Relaxed structures from a DFT study of SiF2 adsorbed on bare Ir(111)

They can include metastable forms and reference structures, such as a clean host or a free molecule. Learned potentials proposed many of the starting structures, and made any amorphous part.

A slab (F2Ir64Si), relaxed in r2SCAN+rVV10 with the first 32 atoms held:
67
Lattice="10.8437 0 0 -5.4218 9.3909 0 0 0 24" pbc="T T F"
Ir 0 1.565 5
Ir 2.711 1.565 5
Ir 5.422 1.565 5
Ir 8.133 1.565 5
Ir -1.355 3.913 5
Ir 1.355 3.913 5
Ir 4.066 3.913 5
Ir 6.777 3.913 5
Ir -2.711 6.261 5
Ir 0 6.261 5
Ir 2.711 6.261 5
Ir 5.422 6.261 5
Ir -4.066 8.608 5
Ir -1.355 8.608 5
Ir 1.355 8.608 5
Ir 4.066 8.608 5
Ir 1.355 0.783 7.213
Ir 4.066 0.783 7.213
Ir 6.777 0.783 7.213
Ir 9.488 0.783 7.213
Ir 0 3.13 7.213
Ir 2.711 3.13 7.213
Ir 5.422 3.13 7.213
Ir 8.133 3.13 7.213
Ir -1.355 5.478 7.213
Ir 1.355 5.478 7.213
Ir 4.066 5.478 7.213
Ir 6.777 5.478 7.213
Ir -2.711 7.826 7.213
Ir 0 7.826 7.213
Ir 2.711 7.826 7.213
Ir 5.422 7.826 7.213
Ir 1.36 2.349 9.395
Ir 4.072 2.345 9.388
Ir 6.784 2.349 9.392
Ir -1.35 2.357 9.395
Ir -2.698 4.702 9.398
Ir 0.002 4.701 9.396
Ir 2.715 4.693 9.389
Ir 5.43 4.694 9.39
Ir -4.061 7.045 9.384
Ir -1.35 7.03 9.413
Ir 1.359 7.042 9.381
Ir 4.072 7.037 9.4
Ir -5.414 9.383 9.393
Ir -2.701 9.379 9.396
Ir 0.001 9.377 9.395
Ir 2.713 9.38 9.392
Ir 0.002 1.559 11.562
Ir 2.716 1.564 11.56
Ir 5.43 1.563 11.563
Ir 8.137 1.557 11.561
Ir -1.351 3.876 11.564
Ir 1.371 3.902 11.566
Ir 4.072 3.907 11.56
Ir 6.771 3.901 11.564
Ir 2.714 6.256 11.562
Ir 5.428 6.252 11.562
Ir -4.072 8.611 11.56
Ir -1.353 8.645 11.573
Ir 1.366 8.607 11.56
Ir 4.067 8.607 11.564
Ir -2.753 6.248 11.66
Ir 0.049 6.247 11.657
Si -1.351 6.288 13.52
F -1.341 5.069 14.541
F -1.356 7.537 14.505

A slab (F2Ir64Si), relaxed in r2SCAN+rVV10 with the first 32 atoms held:
67
Lattice="10.8437 0 0 -5.4218 9.3909 0 0 0 24" pbc="T T F"
Ir 0 1.565 5
Ir 2.711 1.565 5
Ir 5.422 1.565 5
Ir 8.133 1.565 5
Ir -1.355 3.913 5
Ir 1.355 3.913 5
Ir 4.066 3.913 5
Ir 6.777 3.913 5
Ir -2.711 6.261 5
Ir 0 6.261 5
Ir 2.711 6.261 5
Ir 5.422 6.261 5
Ir -4.066 8.608 5
Ir -1.355 8.608 5
Ir 1.355 8.608 5
Ir 4.066 8.608 5
Ir 1.355 0.783 7.213
Ir 4.066 0.783 7.213
Ir 6.777 0.783 7.213
Ir 9.488 0.783 7.213
Ir 0 3.13 7.213
Ir 2.711 3.13 7.213
Ir 5.422 3.13 7.213
Ir 8.133 3.13 7.213
Ir -1.355 5.478 7.213
Ir 1.355 5.478 7.213
Ir 4.066 5.478 7.213
Ir 6.777 5.478 7.213
Ir -2.711 7.826 7.213
Ir 0 7.826 7.213
Ir 2.711 7.826 7.213
Ir 5.422 7.826 7.213
Ir 0.006 0.009 9.394
Ir 2.716 0.001 9.395
Ir 8.14 0.002 9.392
Ir 4.071 2.345 9.39
Ir 6.786 2.346 9.39
Ir -1.342 2.354 9.398
Ir 1.358 2.354 9.396
Ir -2.705 4.697 9.384
Ir 0.005 4.682 9.413
Ir 2.714 4.694 9.381
Ir 5.428 4.689 9.4
Ir -4.059 7.036 9.393
Ir -1.344 7.031 9.396
Ir 1.356 7.03 9.395
Ir 4.068 7.032 9.392
Ir 0.005 9.388 9.387
Ir 0.005 1.528 11.564
Ir 2.727 1.555 11.566
Ir 5.428 1.559 11.56
Ir 8.127 1.554 11.564
Ir 4.069 3.909 11.562
Ir 6.783 3.905 11.562
Ir -2.717 6.264 11.56
Ir 0.003 6.297 11.573
Ir 2.722 6.26 11.56
Ir 5.423 6.259 11.564
Ir -4.063 8.603 11.561
Ir -1.351 8.607 11.56
Ir 1.364 8.607 11.562
Ir 4.071 8.6 11.561
Ir -1.397 3.902 11.659
Ir 1.405 3.9 11.659
Si 0.003 3.943 13.52
F 0.005 2.726 14.544
F 0.004 5.195 14.502

A slab (F2Ir64Si), relaxed in rev-vdW-DF2 with the first 32 atoms held:
67
Lattice="10.9141 0 0 -5.4571 9.4519 0 0 0 24.156" pbc="T T F"
Ir 0 1.575 5.033
Ir 2.729 1.575 5.033
Ir 5.457 1.575 5.033
Ir 8.186 1.575 5.033
Ir -1.364 3.938 5.033
Ir 1.364 3.938 5.033
Ir 4.092 3.938 5.033
Ir 6.821 3.938 5.033
Ir -2.729 6.302 5.033
Ir 0 6.302 5.033
Ir 2.729 6.302 5.033
Ir 5.457 6.302 5.033
Ir -4.092 8.664 5.033
Ir -1.364 8.664 5.033
Ir 1.364 8.664 5.033
Ir 4.092 8.664 5.033
Ir 1.364 0.788 7.26
Ir 4.092 0.788 7.26
Ir 6.821 0.788 7.26
Ir 9.55 0.788 7.26
Ir 0 3.15 7.26
Ir 2.729 3.15 7.26
Ir 5.457 3.15 7.26
Ir 8.186 3.15 7.26
Ir -1.364 5.514 7.26
Ir 1.364 5.514 7.26
Ir 4.092 5.514 7.26
Ir 6.821 5.514 7.26
Ir -2.729 7.877 7.26
Ir 0 7.877 7.26
Ir 2.729 7.877 7.26
Ir 5.457 7.877 7.26
Ir -2.724 4.722 9.448
Ir 2.732 4.725 9.444
Ir 0.003 9.446 9.447
Ir -1.361 2.356 9.452
Ir 1.374 2.366 9.452
Ir 4.101 2.361 9.46
Ir 6.827 2.357 9.451
Ir 0.012 4.731 9.455
Ir 5.461 4.724 9.45
Ir -4.091 7.085 9.454
Ir -1.349 7.085 9.455
Ir 1.378 7.091 9.474
Ir 4.089 7.084 9.458
Ir -2.719 9.449 9.452
Ir 2.729 9.438 9.46
Ir 5.453 9.443 9.454
Ir 0.01 1.576 11.636
Ir 2.731 1.575 11.639
Ir 5.466 1.575 11.638
Ir 8.193 1.586 11.64
Ir -1.359 3.931 11.638
Ir 1.37 3.929 11.635
Ir 4.098 3.937 11.638
Ir 6.83 3.936 11.636
Ir -2.726 6.298 11.635
Ir -0.031 6.281 11.646
Ir 5.474 6.293 11.641
Ir -4.086 8.665 11.636
Ir -1.37 8.668 11.636
Ir 4.128 8.679 11.638
Ir 2.764 6.265 11.733
Ir 1.354 8.706 11.733
Si 2.022 7.465 13.613
F 0.929 6.832 14.607
F 3.087 8.077 14.647

A slab (F2Ir64Si), relaxed in vdW-DF2 with the first 32 atoms held:
67
Lattice="11.2731 0 0 -5.6365 9.7628 0 0 0 24.9504" pbc="T T F"
Ir 0 1.627 5.198
Ir 2.818 1.627 5.198
Ir 5.637 1.627 5.198
Ir 8.455 1.627 5.198
Ir -1.409 4.068 5.198
Ir 1.409 4.068 5.198
Ir 4.227 4.068 5.198
Ir 7.045 4.068 5.198
Ir -2.818 6.509 5.198
Ir 0 6.509 5.198
Ir 2.818 6.509 5.198
Ir 5.637 6.509 5.198
Ir -4.227 8.949 5.198
Ir -1.409 8.949 5.198
Ir 1.409 8.949 5.198
Ir 4.227 8.949 5.198
Ir 1.409 0.814 7.499
Ir 4.227 0.814 7.499
Ir 7.045 0.814 7.499
Ir 9.864 0.814 7.499
Ir 0 3.254 7.499
Ir 2.818 3.254 7.499
Ir 5.637 3.254 7.499
Ir 8.455 3.254 7.499
Ir -1.409 5.695 7.499
Ir 1.409 5.695 7.499
Ir 4.227 5.695 7.499
Ir 7.045 5.695 7.499
Ir -2.818 8.136 7.499
Ir 0 8.136 7.499
Ir 2.818 8.136 7.499
Ir 5.637 8.136 7.499
Ir 2.826 0.001 9.759
Ir 1.417 2.449 9.758
Ir 4.232 2.443 9.771
Ir 7.047 2.435 9.757
Ir 9.861 2.435 9.759
Ir 0.01 4.89 9.761
Ir 2.818 4.888 9.751
Ir 5.634 4.882 9.757
Ir 8.453 4.88 9.753
Ir -1.397 7.323 9.76
Ir 1.42 7.329 9.785
Ir 4.213 7.318 9.765
Ir 7.04 7.32 9.761
Ir 2.811 9.747 9.768
Ir 0 9.758 9.752
Ir 5.627 9.757 9.758
Ir 0.008 1.632 12.017
Ir 2.816 1.631 12.02
Ir 5.647 1.624 12.021
Ir 8.455 1.641 12.021
Ir -1.409 4.06 12.018
Ir 1.411 4.065 12.016
Ir 4.224 4.076 12.022
Ir 7.048 4.068 12.016
Ir -2.825 6.508 12.014
Ir -0.054 6.482 12.018
Ir 5.647 6.504 12.024
Ir -4.222 8.954 12.016
Ir -1.417 8.955 12.017
Ir 4.272 8.975 12.009
Ir 2.851 6.473 12.162
Ir 1.393 8.997 12.165
Si 2.098 7.719 14.053
F 0.995 7.086 15.06
F 3.179 8.339 15.092
